Relaxed point defects in MoIr2Ti3 (P-3m1)

Each is one defect in a periodic cell, named by the atoms that it adds and removes. Nearby atoms may have rearranged, and its site needn't be the most stable one. Unless it was free, the lattice is the bulk crystal's, which may come from another functional.

One interstitial O atom (Ir16Mo8OTi24), relaxed in r2SCAN with the lattice free:
49
Lattice="4.3792 -7.585 0 -0.0713 -0.0412 10.7891 0.0026 -15.1684 -10.7305" pbc="T T T"
Mo 2.21 -18.973 -10.704
Ti 2.213 -18.971 -8.002
Ti 0.012 -15.186 -8.029
Ir 2.183 -13.932 -7.171
O 3.282 -18.354 -6.258
Ti 4.349 -20.219 -6.214
Ti 2.201 -16.498 -6.214
Mo 4.379 -15.206 -5.376
Mo 2.178 -11.394 -5.376
Mo -0.012 -15.2 -5.34
Ti 4.346 -17.74 -4.517
Ti 2.149 -13.952 -4.475
Ir 2.168 -8.884 -3.556
Ir 4.32 -20.278 -3.515
Ir 2.135 -16.493 -3.515
Ir 4.284 -12.719 -3.493
Ti 4.346 -15.214 -2.665
Ti 2.155 -11.418 -2.665
Ir 4.342 -17.742 -1.797
Ir 2.139 -13.958 -1.765
Ir 4.368 -10.132 -1.785
Ir 2.187 -6.355 -1.785
Ti 2.187 -8.873 -0.863
Ti -0.016 -5.088 -0.851
Ti 2.139 -16.482 -0.831
Ti -0.047 -12.695 -0.831
Mo 2.177 -11.414 0.018
Mo -0.018 -7.611 0.018
Mo -0.045 -15.218 0.061
Ti 2.153 -13.949 0.911
Ti -0.012 -10.143 0.861
Ti 2.21 -6.333 0.895
Ti 0.02 -2.539 0.895
Ir 2.231 -8.848 1.789
Ir 0.014 -5.071 1.832
Ir 2.159 -16.475 1.858
Ir -0.031 -12.682 1.858
Ti 2.208 -11.431 2.683
Ti -0.018 -7.576 2.683
Ir 0.23 -10.003 3.398
Ir 2.156 -6.349 3.607
Ir -0.021 -2.577 3.607
Ti 2.207 -8.862 4.537
Ti 4.282 -12.72 4.557
Mo 1.883 -3.992 5.627
Ti 4.286 -10.17 6.32
Ti 2.113 -6.407 6.32
Ti 4.324 -7.64 8.1
Ti 2.105 -3.864 8.14
